Relaxed crystal structures

Zr4N5 (Cmcm), relaxed in r2SCAN:
{"group": "Cmcm", "cell": {"a": 3.226, "b": 22.855, "c": 6.165}, "sites": [["Zr", "4c", 0, 0.2665, 0.25], ["Zr", "4c", 0, 0.4997, 0.25], ["Zr", "8f", 0, 0.1143, 0.0019], ["N", "4a", 0, 0, 0], ["N", "4c", 0, 0.4011, 0.25], ["N", "4c", 0, 0.5966, 0.25], ["N", "8f", 0, 0.2023, 0.5217]]}

Zr3N4 (P21/m), relaxed in PBEsol:
{"group": "P2_1/m", "cell": {"a": 6.096, "b": 3.209, "c": 9.001, "beta": 99.78}, "sites": [["Zr", "2e", 0.2609, 0.25, 0.0464], ["Zr", "2e", 0.9156, 0.25, 0.6519], ["Zr", "2e", 0.4121, 0.25, 0.653], ["N", "2e", 0.4876, 0.25, 0.8792], ["N", "2e", 0.9502, 0.25, 0.8797], ["N", "2e", 0.3434, 0.25, 0.3726], ["N", "2e", 0.8442, 0.25, 0.3809]]}

Zr3N4 (P21/m), relaxed in r2SCAN:
{"group": "P2_1/m", "cell": {"a": 6.131, "b": 3.224, "c": 9.103, "beta": 99.69}, "sites": [["Zr", "2e", 0.2603, 0.25, 0.0454], ["Zr", "2e", 0.9158, 0.25, 0.6533], ["Zr", "2e", 0.4126, 0.25, 0.6551], ["N", "2e", 0.4881, 0.25, 0.8785], ["N", "2e", 0.9498, 0.25, 0.8786], ["N", "2e", 0.3436, 0.25, 0.3724], ["N", "2e", 0.8443, 0.25, 0.3804]]}

Zr4N5 (P21/m), relaxed in r2SCAN:
{"group": "P2_1/m", "cell": {"a": 6.184, "b": 3.226, "c": 22.722, "beta": 90}, "sites": [["Zr", "2e", 0.125, 0.25, 0.0527], ["Zr", "2e", 0.6249, 0.25, 0.0524], ["Zr", "2e", 0.3763, 0.75, 0.1684], ["Zr", "2e", 0.8737, 0.75, 0.1683], ["Zr", "2e", 0.1244, 0.25, 0.2884], ["Zr", "2e", 0.6253, 0.75, 0.323], ["Zr", "2e", 0.3733, 0.25, 0.4407], ["Zr", "2e", 0.8776, 0.25, 0.4412], ["N", "2e", 0.3747, 0.75, 0.0524], ["N", "2e", 0.8753, 0.75, 0.0522], ["N", "2e", 0.125, 0.25, 0.1521], ["N", "2e", 0.625, 0.25, 0.151], ["N", "2e", 0.8973, 0.75, 0.2552], ["N", "2e", 0.3523, 0.75, 0.2553], ["N", "2e", 0.8538, 0.25, 0.3508], ["N", "2e", 0.3942, 0.25, 0.3511], ["N", "2e", 0.6245, 0.75, 0.4496], ["N", "2e", 0.1263, 0.75, 0.4536]]}

Y5Zr16N24 (P-3m1), relaxed in r2SCAN:
{"group": "P-3m1", "cell": {"a": 6.573, "c": 16.354}, "sites": [["Y", "1a", 0, 0, 0], ["Y", "1b", 0, 0, 0.5], ["Y", "3f", 0.5, 0, 0.5], ["Zr", "2d", "1/3", "2/3", 0.1465], ["Zr", "6i", 0.8302, 0.1698, 0.1647], ["Zr", "2d", "2/3", "1/3", 0.3343], ["Zr", "6i", 0.1678, 0.8322, 0.3316], ["N", "2d", "2/3", "1/3", 0.1135], ["N", "6i", 0.1582, 0.8418, 0.1022], ["N", "2c", 0, 0, 0.2555], ["N", "6i", 0.4968, 0.5032, 0.2512], ["N", "2d", "1/3", "2/3", 0.4077], ["N", "6i", 0.8331, 0.1669, 0.4078]]}

Zr7N8 (P-3m1), relaxed in r2SCAN:
{"group": "P-3m1", "cell": {"a": 6.513, "c": 15.731}, "sites": [["Zr", "1a", 0, 0, 0], ["Zr", "1b", 0, 0, 0.5], ["Zr", "3f", 0.5, 0, 0.5], ["Zr", "2d", "1/3", "2/3", 0.1367], ["Zr", "6i", 0.829, 0.171, 0.1614], ["Zr", "2d", "2/3", "1/3", 0.336], ["Zr", "6i", 0.1683, 0.8317, 0.3323], ["N", "2d", "2/3", "1/3", 0.105], ["N", "6i", 0.155, 0.845, 0.0911], ["N", "2c", 0, 0, 0.2529], ["N", "6i", 0.4954, 0.5046, 0.2476], ["N", "2d", "1/3", "2/3", 0.4156], ["N", "6i", 0.8347, 0.1653, 0.4153]]}

Y17Zr20N40 (R-3m), relaxed in r2SCAN:
{"group": "R-3m", "cell": {"a": 6.655, "c": 82.378}, "sites": [["Y", "3a", 0, 0, 0], ["Y", "6c", 0, 0, 0.3998], ["Y", "18h", 0.8326, 0.1674, 0.066], ["Y", "6c", 0, 0, 0.2], ["Y", "18h", 0.1666, 0.8334, 0.1333], ["Zr", "6c", 0, 0, 0.3044], ["Zr", "18h", 0.1704, 0.8296, 0.0323], ["Zr", "6c", 0, 0, 0.1], ["Zr", "18h", 0.5001, 0.4999, 0.1001], ["Zr", "3b", 0, 0, 0.5], ["Zr", "9d", 0.5, 0, 0.5], ["N", "6c", 0, 0, 0.3557], ["N", "18h", 0.8415, 0.1585, 0.0203], ["N", "6c", 0, 0, 0.0504], ["N", "18h", 0.5007, 0.4993, 0.0495], ["N", "6c", 0, 0, 0.2487], ["N", "18h", 0.167, 0.833, 0.0846], ["N", "6c", 0, 0, 0.4487], ["N", "18h", 0.8333, 0.1667, 0.1154], ["N", "6c", 0, 0, 0.1513], ["N", "18h", 0.5, 0.5, 0.1513]]}

Y15Zr22N40 (R-3m), relaxed in r2SCAN:
{"group": "R-3m", "cell": {"a": 6.638, "c": 82.001}, "sites": [["Y", "3a", 0, 0, 0], ["Zr", "6c", 0, 0, 0.4004], ["Y", "18h", 0.8331, 0.1669, 0.0661], ["Y", "6c", 0, 0, 0.2003], ["Y", "18h", 0.1664, 0.8336, 0.1332], ["Zr", "6c", 0, 0, 0.3051], ["Zr", "18h", 0.1713, 0.8287, 0.0325], ["Zr", "6c", 0, 0, 0.0996], ["Zr", "18h", 0.4997, 0.5003, 0.0997], ["Zr", "3b", 0, 0, 0.5], ["Zr", "9d", 0.5, 0, 0.5], ["N", "6c", 0, 0, 0.3554], ["N", "18h", 0.8406, 0.1594, 0.0203], ["N", "6c", 0, 0, 0.0501], ["N", "18h", 0.4935, 0.5065, 0.05], ["N", "6c", 0, 0, 0.2489], ["N", "18h", 0.1716, 0.8284, 0.0837], ["N", "6c", 0, 0, 0.4485], ["N", "18h", 0.8336, 0.1664, 0.1152], ["N", "6c", 0, 0, 0.1512], ["N", "18h", 0.4999, 0.5001, 0.1512]]}

Y17Zr20N40 (R-3m), relaxed in PBEsol:
{"group": "R-3m", "cell": {"a": 6.604, "c": 81.775}, "sites": [["Y", "3a", 0, 0, 0], ["Y", "6c", 0, 0, 0.3998], ["Y", "18h", 0.8327, 0.1673, 0.066], ["Y", "6c", 0, 0, 0.2], ["Y", "18h", 0.1666, 0.8334, 0.1333], ["Zr", "6c", 0, 0, 0.304], ["Zr", "18h", 0.1701, 0.8299, 0.0323], ["Zr", "6c", 0, 0, 0.1], ["Zr", "18h", 0.5001, 0.4999, 0.1001], ["Zr", "3b", 0, 0, 0.5], ["Zr", "9d", 0.5, 0, 0.5], ["N", "6c", 0, 0, 0.3556], ["N", "18h", 0.8414, 0.1586, 0.0202], ["N", "6c", 0, 0, 0.0504], ["N", "18h", 0.5011, 0.4989, 0.0495], ["N", "6c", 0, 0, 0.2486], ["N", "18h", 0.167, 0.833, 0.0846], ["N", "6c", 0, 0, 0.4487], ["N", "18h", 0.8333, 0.1667, 0.1154], ["N", "6c", 0, 0, 0.1513], ["N", "18h", 0.5, 0.5, 0.1513]]}

Y17Zr20N40 (R-3m), relaxed in PBEsol:
{"group": "R-3m", "cell": {"a": 6.598, "c": 80.833}, "sites": [["Y", "3a", 0, 0, 0], ["Y", "6c", 0, 0, 0.3992], ["Y", "18h", 0.8306, 0.1694, 0.0645], ["Y", "6c", 0, 0, 0.2003], ["Y", "18h", 0.1667, 0.8333, 0.1329], ["Zr", "6c", 0, 0, 0.3233], ["Zr", "18h", 0.1713, 0.8287, 0.0314], ["Zr", "6c", 0, 0, 0.099], ["Zr", "18h", 0.5005, 0.4995, 0.0993], ["Zr", "3b", 0, 0, 0.5], ["Zr", "9d", 0.5, 0, 0.5], ["N", "6c", 0, 0, 0.3505], ["N", "18h", 0.8404, 0.1596, 0.018], ["N", "6c", 0, 0, 0.0478], ["N", "18h", 0.4886, 0.5114, 0.0486], ["N", "6c", 0, 0, 0.25], ["N", "18h", 0.1647, 0.8353, 0.0839], ["N", "6c", 0, 0, 0.4481], ["N", "18h", 0.8331, 0.1669, 0.1148], ["N", "6c", 0, 0, 0.1511], ["N", "18h", 0.5, 0.5, 0.1511]]}

Y16Zr21N40 (R-3m), relaxed in PBEsol:
{"group": "R-3m", "cell": {"a": 6.608, "c": 80.334}, "sites": [["Y", "3a", 0, 0, 0], ["Zr", "6c", 0, 0, 0.3987], ["Y", "18h", 0.831, 0.169, 0.0649], ["Zr", "6c", 0, 0, 0.2003], ["Y", "18h", 0.1667, 0.8333, 0.1329], ["Zr", "6c", 0, 0, 0.3236], ["Zr", "18h", 0.1704, 0.8296, 0.0317], ["Y", "6c", 0, 0, 0.0992], ["Zr", "18h", 0.5002, 0.4998, 0.0992], ["Y", "3b", 0, 0, 0.5], ["Zr", "9d", 0.5, 0, 0.5], ["N", "6c", 0, 0, 0.3506], ["N", "18h", 0.8398, 0.1602, 0.0181], ["N", "6c", 0, 0, 0.0477], ["N", "18h", 0.4834, 0.5166, 0.0493], ["N", "6c", 0, 0, 0.25], ["N", "18h", 0.1735, 0.8265, 0.0829], ["N", "6c", 0, 0, 0.4482], ["N", "18h", 0.825, 0.175, 0.1156], ["N", "6c", 0, 0, 0.1511], ["N", "18h", 0.5084, 0.4916, 0.1502]]}

Y17Zr20N40 (R3m), relaxed in r2SCAN:
{"group": "R3m", "cell": {"a": 6.658, "c": 81.63}, "sites": [["Y", "3a", 0, 0, 0], ["Y", "9b", 0.8311, 0.1689, 0.065], ["Y", "3a", 0, 0, 0.0994], ["Y", "9b", 0.1665, 0.8335, 0.1329], ["Y", "3a", 0, 0, 0.4995], ["Y", "9b", 0.1671, 0.8329, 0.9343], ["Y", "3a", 0, 0, 0.6007], ["Y", "3a", 0, 0, 0.2005], ["Y", "9b", 0.8337, 0.1663, 0.867], ["Zr", "3a", 0, 0, 0.6762], ["Zr", "9b", 0.1724, 0.8276, 0.0317], ["Zr", "3a", 0, 0, 0.3991], ["Zr", "9b", 0.5, 0.5, 0.0995], ["Zr", "3a", 0, 0, 0.7995], ["Zr", "9b", 0.8332, 0.1668, 0.1664], ["Zr", "3a", 0, 0, 0.3047], ["Zr", "9b", 0.8312, 0.1688, 0.9684], ["Zr", "3a", 0, 0, 0.9006], ["Zr", "9b", 0.5, 0.5, 0.9005], ["N", "9b", 0.8402, 0.1598, 0.0182], ["N", "3a", 0, 0, 0.3544], ["N", "3a", 0, 0, 0.0488], ["N", "9b", 0.4843, 0.5157, 0.0504], ["N", "3a", 0, 0, 0.7504], ["N", "9b", 0.1736, 0.8264, 0.0834], ["N", "3a", 0, 0, 0.4482], ["N", "9b", 0.8248, 0.1752, 0.1157], ["N", "3a", 0, 0, 0.151], ["N", "9b", 0.5091, 0.4909, 0.1501], ["N", "9b", 0.159, 0.841, 0.9804], ["N", "3a", 0, 0, 0.6491], ["N", "3a", 0, 0, 0.9511], ["N", "9b", 0.5014, 0.4986, 0.9521], ["N", "3a", 0, 0, 0.2496], ["N", "9b", 0.8334, 0.1666, 0.9163], ["N", "3a", 0, 0, 0.5516], ["N", "9b", 0.1662, 0.8338, 0.885], ["N", "3a", 0, 0, 0.8487], ["N", "9b", 0.4955, 0.5045, 0.849]]}

Y17Zr20N40 (R3m), relaxed in PBEsol:
{"group": "R3m", "cell": {"a": 6.598, "c": 81.28}, "sites": [["Y", "3a", 0, 0, 0], ["Y", "9b", 0.8306, 0.1694, 0.0645], ["Y", "3a", 0, 0, 0.3996], ["Y", "9b", 0.1667, 0.8333, 0.1332], ["Y", "3a", 0, 0, 0.7999], ["Y", "9b", 0.167, 0.833, 0.9342], ["Y", "3a", 0, 0, 0.6006], ["Y", "3a", 0, 0, 0.2003], ["Y", "9b", 0.8333, 0.1667, 0.867], ["Zr", "3a", 0, 0, 0.676], ["Zr", "9b", 0.1727, 0.8273, 0.0316], ["Zr", "3a", 0, 0, 0.0994], ["Zr", "9b", 0.5005, 0.4995, 0.0997], ["Zr", "3a", 0, 0, 0.5], ["Zr", "9b", 0.8333, 0.1667, 0.1667], ["Zr", "3a", 0, 0, 0.304], ["Zr", "9b", 0.8313, 0.1687, 0.9683], ["Zr", "3a", 0, 0, 0.9005], ["Zr", "9b", 0.4999, 0.5001, 0.9004], ["N", "9b", 0.841, 0.159, 0.0177], ["N", "3a", 0, 0, 0.3542], ["N", "3a", 0, 0, 0.0487], ["N", "9b", 0.4907, 0.5093, 0.0496], ["N", "3a", 0, 0, 0.7507], ["N", "9b", 0.165, 0.835, 0.0845], ["N", "3a", 0, 0, 0.4484], ["N", "9b", 0.833, 0.167, 0.115], ["N", "3a", 0, 0, 0.1513], ["N", "9b", 0.5, 0.5, 0.1513], ["N", "9b", 0.1596, 0.8404, 0.9801], ["N", "3a", 0, 0, 0.6488], ["N", "3a", 0, 0, 0.9509], ["N", "9b", 0.501, 0.499, 0.9517], ["N", "3a", 0, 0, 0.2494], ["N", "9b", 0.8334, 0.1666, 0.9161], ["N", "3a", 0, 0, 0.5516], ["N", "9b", 0.1667, 0.8333, 0.8849], ["N", "3a", 0, 0, 0.8489], ["N", "9b", 0.5, 0.5, 0.8489]]}
